Relaxed structures from a DFT study of Hf on Al's site next to interstitial O in Al2O3 (R-3c)

They can include metastable forms, forms that only their symmetry keeps from distorting, and reference structures, such as a clean host or a free molecule. Many lattices were held, and may come from another functional. Learned potentials proposed many of the starting structures, and made any amorphous part.

A supercell with the defect (31 Al, 1 Hf and 49 O atoms, charge +1), relaxed in r2SCAN:
81
Lattice="4.7596 8.2438 0 9.5191 0 0 4.7596 -2.7479 -8.6642" pbc="T T T"
Al 9.516 0.015 -8.415
Al 14.385 0.1 -8.36
Al 16.664 4.05 -8.363
Al 11.906 4.13 -8.418
O 5.704 -1.362 -7.578
O 10.489 -1.347 -7.591
O 7.886 -0.111 -7.567
O 12.824 2.772 -7.575
O 10.234 4.021 -7.602
O 15.012 4.017 -7.585
O 12.646 5.614 -7.591
O 17.406 5.626 -7.624
O 12.703 -0.022 -7.48
O 10.25 1.494 -7.549
O 15.036 1.542 -7.547
O 8.068 2.723 -7.536
Al 14.29 5.501 -6.758
Al 7.153 1.364 -6.703
Al 11.904 1.428 -6.701
Al 9.524 5.504 -6.748
Al 7.144 -1.387 -6.26
Al 11.896 -1.378 -6.199
Al 9.509 2.748 -6.235
Al 14.287 2.755 -6.242
O 8.815 -1.516 -5.465
O 4.022 -1.496 -5.435
O 6.389 0.11 -5.444
O 11.164 0.12 -5.405
O 8.589 1.368 -5.404
O 13.349 1.398 -5.393
O 6.409 2.627 -5.389
O 11.166 2.646 -5.416
O 8.779 4.23 -5.418
O 13.556 4.229 -5.423
O 10.977 5.488 -5.435
O 15.745 5.475 -5.431
Al 4.745 -0.002 -4.618
Al 9.507 -0.028 -4.636
Al 7.132 4.101 -4.561
Al 11.903 4.117 -4.587
Al 7.115 1.358 -4.086
Al 11.877 1.39 -4.085
Al 9.487 5.474 -4.135
Al 14.287 5.468 -4.124
O 8.003 -0.162 -3.434
O 3.249 -0.007 -3.267
O 10.202 1.329 -3.272
O 5.679 4.116 -3.25
O 10.452 4.145 -3.281
O 12.64 5.329 -3.279
O 7.849 5.375 -3.27
O 10.176 6.956 -3.322
O 15.013 6.962 -3.29
O 5.461 1.235 -3.243
O 7.861 2.843 -3.219
O 12.629 2.845 -3.238
Al 11.766 6.684 -2.51
Al 4.776 2.75 -2.396
Al 9.532 2.874 -2.393
Al 7.118 6.846 -2.423
Al 4.629 0.002 -2.008
Al 11.938 4.08 -1.919
Al 7.137 4.162 -1.923
Hf 9.324 0.052 -1.813
O 7.177 0.599 -1.41
O 1.704 -0.095 -1.059
O 4.066 1.482 -1.078
O 11.037 2.774 -1.062
O 4.037 3.99 -1.068
O 8.793 4.113 -1.096
O 11.131 5.511 -1.104
O 6.388 5.643 -1.091
O 8.576 6.876 -1.104
O 10.992 7.815 -1.149
O 8.89 1.791 -0.963
O 6.212 2.879 -1.014
O 13.241 6.677 -1.045
Al 2.422 1.397 -0.219
Al 4.778 5.431 -0.2
Al 9.505 5.532 -0.247
Al 7.22 1.684 -0.063

A supercell with the defect (31 Al, 1 Hf and 49 O atoms, charge +1), relaxed in HSE06:
81
Lattice="4.7596 8.2438 0 9.5191 0 0 4.7596 -2.7479 -8.6642" pbc="T T T"
Al 9.516 0.015 -8.414
Al 14.388 0.098 -8.36
Al 16.666 4.049 -8.361
Al 11.906 4.131 -8.417
O 5.706 -1.363 -7.576
O 10.489 -1.346 -7.591
O 7.886 -0.112 -7.567
O 12.825 2.773 -7.576
O 10.235 4.02 -7.6
O 15.014 4.018 -7.588
O 12.646 5.614 -7.592
O 17.406 5.625 -7.62
O 12.704 -0.022 -7.48
O 10.251 1.495 -7.549
O 15.037 1.542 -7.547
O 8.069 2.722 -7.536
Al 14.291 5.501 -6.759
Al 7.153 1.363 -6.704
Al 11.904 1.428 -6.702
Al 9.523 5.504 -6.749
Al 7.143 -1.387 -6.259
Al 11.895 -1.379 -6.198
Al 9.509 2.748 -6.233
Al 14.287 2.755 -6.242
O 8.814 -1.516 -5.465
O 4.021 -1.496 -5.435
O 6.39 0.11 -5.444
O 11.164 0.12 -5.404
O 8.588 1.368 -5.403
O 13.349 1.398 -5.393
O 6.409 2.627 -5.389
O 11.166 2.645 -5.415
O 8.779 4.23 -5.417
O 13.556 4.229 -5.424
O 10.976 5.487 -5.434
O 15.743 5.476 -5.43
Al 4.745 -0.002 -4.621
Al 9.506 -0.028 -4.638
Al 7.132 4.101 -4.562
Al 11.903 4.117 -4.588
Al 7.115 1.358 -4.084
Al 11.875 1.39 -4.083
Al 9.485 5.473 -4.135
Al 14.288 5.469 -4.123
O 8.003 -0.161 -3.43
O 3.249 -0.007 -3.267
O 10.2 1.328 -3.27
O 5.679 4.116 -3.251
O 10.452 4.145 -3.28
O 12.641 5.329 -3.28
O 7.847 5.375 -3.269
O 10.174 6.955 -3.323
O 15.01 6.964 -3.287
O 5.46 1.235 -3.244
O 7.86 2.843 -3.219
O 12.629 2.846 -3.237
Al 11.763 6.679 -2.513
Al 4.776 2.75 -2.398
Al 9.532 2.875 -2.393
Al 7.117 6.845 -2.424
Al 4.627 0.002 -2.009
Al 11.938 4.079 -1.916
Al 7.137 4.163 -1.922
Hf 9.323 0.053 -1.816
O 7.169 0.59 -1.403
O 11.003 7.823 -1.158
O 1.7 -0.095 -1.059
O 4.066 1.482 -1.079
O 11.038 2.774 -1.061
O 4.038 3.99 -1.068
O 8.793 4.112 -1.097
O 11.132 5.513 -1.106
O 6.389 5.643 -1.09
O 8.576 6.877 -1.105
O 8.893 1.787 -0.961
O 6.212 2.88 -1.015
O 13.244 6.681 -1.044
Al 2.422 1.396 -0.22
Al 4.779 5.431 -0.2
Al 9.505 5.532 -0.249
Al 7.222 1.686 -0.065

A supercell with the defect (31 Al, 1 Hf and 49 O atoms, charge +1), relaxed in PBEsol:
81
Lattice="4.7596 8.2438 0 9.5191 0 0 4.7596 -2.7479 -8.6642" pbc="T T T"
Al 9.514 0.013 -8.411
Al 14.385 0.103 -8.359
Al 16.664 4.05 -8.362
Al 11.905 4.13 -8.416
O 5.703 -1.362 -7.58
O 10.488 -1.348 -7.589
O 7.883 -0.112 -7.565
O 12.825 2.772 -7.575
O 10.233 4.019 -7.602
O 15.011 4.018 -7.585
O 12.643 5.615 -7.592
O 17.403 5.627 -7.628
O 12.709 -0.025 -7.474
O 10.25 1.493 -7.547
O 15.037 1.548 -7.546
O 8.072 2.723 -7.537
Al 9.522 5.505 -6.752
Al 14.289 5.501 -6.761
Al 7.153 1.365 -6.703
Al 11.904 1.427 -6.702
Al 7.144 -1.386 -6.257
Al 11.895 -1.378 -6.196
Al 9.51 2.749 -6.232
Al 14.287 2.757 -6.239
O 8.817 -1.517 -5.466
O 4.024 -1.498 -5.435
O 6.389 0.111 -5.444
O 11.166 0.123 -5.406
O 8.588 1.37 -5.4
O 13.348 1.401 -5.391
O 6.411 2.625 -5.388
O 11.166 2.646 -5.414
O 8.779 4.233 -5.42
O 13.556 4.231 -5.424
O 10.976 5.488 -5.433
O 15.744 5.474 -5.43
Al 4.743 0 -4.62
Al 9.509 -0.027 -4.637
Al 7.133 4.1 -4.562
Al 11.905 4.118 -4.589
Al 7.116 1.356 -4.078
Al 11.875 1.39 -4.082
Al 9.488 5.475 -4.133
Al 14.289 5.47 -4.122
O 8.004 -0.172 -3.44
O 3.248 -0.007 -3.271
O 10.197 1.326 -3.274
O 10.456 4.148 -3.279
O 12.644 5.326 -3.279
O 7.85 5.374 -3.268
O 10.173 6.961 -3.32
O 15.012 6.967 -3.29
O 5.459 1.236 -3.243
O 7.861 2.844 -3.217
O 12.628 2.846 -3.237
O 5.681 4.117 -3.249
Al 11.768 6.685 -2.513
Al 4.776 2.751 -2.397
Al 9.535 2.872 -2.395
Al 7.117 6.846 -2.425
Al 4.628 0.003 -2.007
Al 11.938 4.082 -1.918
Al 7.138 4.16 -1.92
Hf 9.321 0.05 -1.815
O 7.182 0.599 -1.424
O 1.7 -0.098 -1.064
O 4.065 1.483 -1.077
O 11.033 2.774 -1.063
O 4.038 3.988 -1.068
O 8.794 4.108 -1.092
O 11.131 5.515 -1.101
O 6.39 5.643 -1.09
O 13.24 6.673 -1.053
O 8.575 6.877 -1.103
O 10.996 7.819 -1.146
O 8.89 1.786 -0.965
O 6.21 2.876 -1.013
Al 2.418 1.396 -0.222
Al 4.779 5.431 -0.202
Al 9.504 5.533 -0.246
Al 7.221 1.678 -0.063

A supercell with the defect (31 Al, 1 Hf and 49 O atoms, charge +1), relaxed in RPBE:
81
Lattice="4.7596 8.2438 0 9.5191 0 0 4.7596 -2.7479 -8.6642" pbc="T T T"
Al 9.515 0.013 -8.411
Al 14.386 0.102 -8.357
Al 16.663 4.049 -8.358
Al 11.906 4.13 -8.417
O 5.701 -1.364 -7.58
O 10.485 -1.35 -7.59
O 7.886 -0.109 -7.565
O 12.821 2.772 -7.575
O 10.235 4.024 -7.605
O 15.012 4.019 -7.581
O 12.647 5.611 -7.592
O 17.407 5.623 -7.632
O 12.71 -0.023 -7.475
O 10.252 1.49 -7.546
O 15.039 1.544 -7.546
O 8.068 2.722 -7.536
Al 9.522 5.505 -6.752
Al 14.29 5.501 -6.76
Al 7.154 1.364 -6.702
Al 11.904 1.427 -6.703
Al 7.145 -1.386 -6.256
Al 11.895 -1.377 -6.197
Al 9.51 2.749 -6.232
Al 14.287 2.756 -6.238
O 8.817 -1.514 -5.468
O 4.022 -1.494 -5.435
O 6.386 0.107 -5.445
O 11.164 0.12 -5.407
O 8.592 1.37 -5.401
O 13.351 1.402 -5.392
O 6.409 2.628 -5.388
O 11.164 2.651 -5.415
O 8.777 4.229 -5.42
O 13.554 4.227 -5.423
O 10.98 5.488 -5.434
O 15.75 5.473 -5.432
Al 4.743 0.001 -4.621
Al 9.509 -0.027 -4.638
Al 7.134 4.099 -4.562
Al 11.905 4.119 -4.588
Al 7.116 1.355 -4.078
Al 11.875 1.391 -4.083
Al 9.489 5.475 -4.133
Al 14.289 5.47 -4.123
O 8.001 -0.175 -3.443
O 3.244 -0.008 -3.272
O 10.201 1.332 -3.276
O 10.452 4.148 -3.279
O 12.646 5.331 -3.278
O 7.853 5.376 -3.269
O 10.176 6.959 -3.318
O 15.019 6.961 -3.293
O 5.457 1.241 -3.248
O 7.863 2.839 -3.217
O 12.631 2.843 -3.238
O 5.678 4.117 -3.249
Al 11.768 6.687 -2.507
Al 4.776 2.751 -2.397
Al 9.535 2.873 -2.395
Al 7.12 6.844 -2.426
Al 4.625 0.004 -2.009
Al 11.938 4.082 -1.918
Al 7.138 4.161 -1.92
Hf 9.328 0.048 -1.811
O 7.167 0.603 -1.432
O 1.709 -0.092 -1.065
O 4.065 1.481 -1.077
O 11.038 2.772 -1.063
O 4.035 3.991 -1.067
O 8.792 4.112 -1.093
O 11.129 5.51 -1.099
O 6.385 5.641 -1.092
O 13.239 6.669 -1.053
O 8.578 6.874 -1.105
O 10.977 7.82 -1.129
O 8.888 1.787 -0.964
O 6.213 2.879 -1.012
Al 2.421 1.398 -0.22
Al 4.78 5.429 -0.201
Al 9.504 5.533 -0.245
Al 7.22 1.677 -0.064
